Relaxed structures: P-62m TaN(10-11) on Pnma NiGe(001)

2 cells of TaN(10-11) on 3 of NiGe(001), with [1-210] along [100]; the film is strained by +2.4% and −4.0% in the plane and +0.8% along its normal. The learned potential PET-MAD placed the film on the substrate, for up to three pairs of terminations. DFT then relaxed up to 6 Å on each side of the interface, with the rest of the substrate held and the rest of the film rigid, and the same atoms of each slab alone.

The interface (24 Ge, 30 N, 24 Ni and 30 Ta atoms), relaxed in r2SCAN+rVV10:
108
Lattice="0 5.3152 0 -10.2771 0 0 0 0 38.4" pbc="T T F"
Ge -9.416 1.619 7.61
Ge -5.99 1.619 7.61
Ge -2.564 1.619 7.61
Ni -7.705 0.124 8.16
Ni -4.279 0.124 8.16
Ni -0.854 0.124 8.16
Ni -7.705 2.711 8.739
Ni -4.279 2.711 8.739
Ni -0.854 2.711 8.739
Ge -9.418 4.287 9.262
Ge -5.992 4.287 9.262
Ge -2.566 4.287 9.262
Ge -7.705 1.052 10.368
Ge -4.279 1.052 10.368
Ge -0.853 1.052 10.368
Ni -9.419 2.647 10.938
Ni -5.994 2.647 10.938
Ni -2.568 2.647 10.938
Ni -9.418 5.281 11.587
Ni -5.992 5.281 11.587
Ni -2.567 5.281 11.587
Ge -7.707 3.677 12.22
Ge -4.281 3.677 12.22
Ge -0.856 3.677 12.22
Ge -9.441 1.641 13.197
Ge -5.964 1.633 13.213
Ge -2.561 1.646 13.202
Ni -7.717 0.046 13.793
Ni -4.244 0.017 13.89
Ni -0.866 0.032 13.864
Ni -7.71 2.666 14.431
Ni -4.253 2.637 14.507
Ni -0.86 2.646 14.51
Ge -6.015 4.268 15.01
Ge -9.405 4.314 15.081
Ge -2.54 4.285 15.117
Ge -7.757 1.049 16.094
Ge -0.823 0.957 16.243
Ge -4.316 0.975 16.256
Ni -9.466 2.618 16.57
Ni -5.956 2.558 16.567
Ni -2.53 2.596 16.694
Ni -6.297 5.058 17.288
Ni -9.237 5.162 17.488
Ge -4.268 3.865 17.607
Ge -0.907 3.793 17.719
Ni -2.576 0.263 17.793
Ge -7.688 3.129 17.989
N -9.175 0.625 19.274
N -4.082 3.215 19.359
Ta -2.344 2.18 19.662
Ta -7.499 4.953 19.785
Ta -0.348 4.866 20.094
N -5.528 0.178 20.199
Ta -5.563 2.177 20.178
N -0.406 2.81 20.165
Ta -8.733 2.24 20.51
Ta -3.598 4.894 20.514
N -1.782 0.634 21.076
N -6.944 3.318 21.132
N -2.604 3.314 21.612
N -7.732 0.69 21.675
Ta -0.86 2.26 22.167
Ta -5.984 4.923 22.207
N -4.003 0.185 22.59
Ta -4.008 2.241 22.584
N -9.159 2.842 22.598
Ta -9.141 4.896 22.597
Ta -7.18 2.273 22.994
Ta -2.032 4.911 22.968
N -0.28 0.656 23.554
N -5.414 3.319 23.566
N -6.207 0.674 24.088
N -1.076 3.325 24.078
Ta -9.603 2.258 24.635
Ta -4.455 4.917 24.64
N -2.496 0.192 25.043
Ta -2.473 2.236 25.039
N -7.635 2.849 25.043
Ta -7.612 4.894 25.039
Ta -5.646 2.264 25.451
Ta -0.507 4.921 25.451
N -9.012 0.662 26.001
N -3.873 3.32 26.001
N -4.686 0.667 26.54
N -9.825 3.325 26.54
Ta -8.063 2.268 27.105
Ta -2.925 4.926 27.105
N -0.953 0.18 27.511
Ta -0.924 2.219 27.51
N -6.091 2.837 27.511
Ta -6.063 4.877 27.51
Ta -4.109 2.259 27.895
Ta -9.248 4.916 27.895
N -7.488 0.662 28.437
N -2.349 3.32 28.437
N -3.168 0.65 28.999
N -8.307 3.308 28.999
Ta -6.442 2.277 29.587
Ta -1.304 4.934 29.587
Ta -9.754 2.215 29.936
Ta -4.615 4.872 29.936
N -9.645 0.21 30.051
N -4.506 2.868 30.051
Ta -2.516 2.312 30.223
Ta -7.655 4.97 30.223
N -6.027 0.595 30.818
N -0.888 3.252 30.818

The strained slab of P-62m TaN(10-11) alone (30 N and 30 Ta atoms), relaxed in r2SCAN+rVV10:
60
Lattice="0 5.3152 0 -10.2771 0 0 0 0 25.6" pbc="T T F"
N -9.174 0.656 7.036
N -4.035 3.314 7.036
Ta -2.429 2.342 7.599
Ta -7.568 4.999 7.599
N -5.555 0.256 7.868
Ta -5.448 2.27 7.936
N -0.417 2.913 7.868
Ta -0.309 4.927 7.936
Ta -8.745 2.32 8.234
Ta -3.606 4.977 8.234
N -1.769 0.692 8.872
N -6.907 3.35 8.872
N -7.721 0.702 9.4
N -2.583 3.359 9.4
Ta -0.823 2.289 9.94
Ta -5.961 4.947 9.94
N -3.983 0.212 10.341
N -9.122 2.87 10.341
Ta -3.988 2.261 10.354
Ta -9.126 4.919 10.354
Ta -7.151 2.294 10.737
Ta -2.013 4.952 10.737
N -0.259 0.691 11.32
N -5.397 3.349 11.32
N -6.187 0.697 11.836
N -1.049 3.355 11.836
Ta -9.574 2.288 12.392
Ta -4.435 4.946 12.392
N -2.471 0.221 12.8
Ta -2.448 2.265 12.796
N -7.609 2.878 12.8
Ta -7.587 4.923 12.796
Ta -5.62 2.293 13.208
Ta -0.482 4.951 13.208
N -8.987 0.691 13.758
N -3.848 3.349 13.758
N -4.661 0.696 14.297
N -9.799 3.354 14.297
Ta -8.038 2.298 14.862
Ta -2.9 4.955 14.862
N -0.927 0.209 15.268
Ta -0.899 2.248 15.267
N -6.066 2.867 15.268
Ta -6.038 4.906 15.267
Ta -4.084 2.288 15.652
Ta -9.223 4.946 15.652
N -7.463 0.692 16.194
N -2.324 3.349 16.194
N -3.143 0.68 16.756
N -8.281 3.337 16.756
Ta -6.417 2.306 17.344
Ta -1.278 4.964 17.344
Ta -9.728 2.244 17.694
Ta -4.59 4.902 17.694
N -9.62 0.24 17.808
N -4.481 2.897 17.808
Ta -2.491 2.341 17.98
Ta -7.629 4.999 17.98
N -6.001 0.624 18.575
N -0.863 3.282 18.575
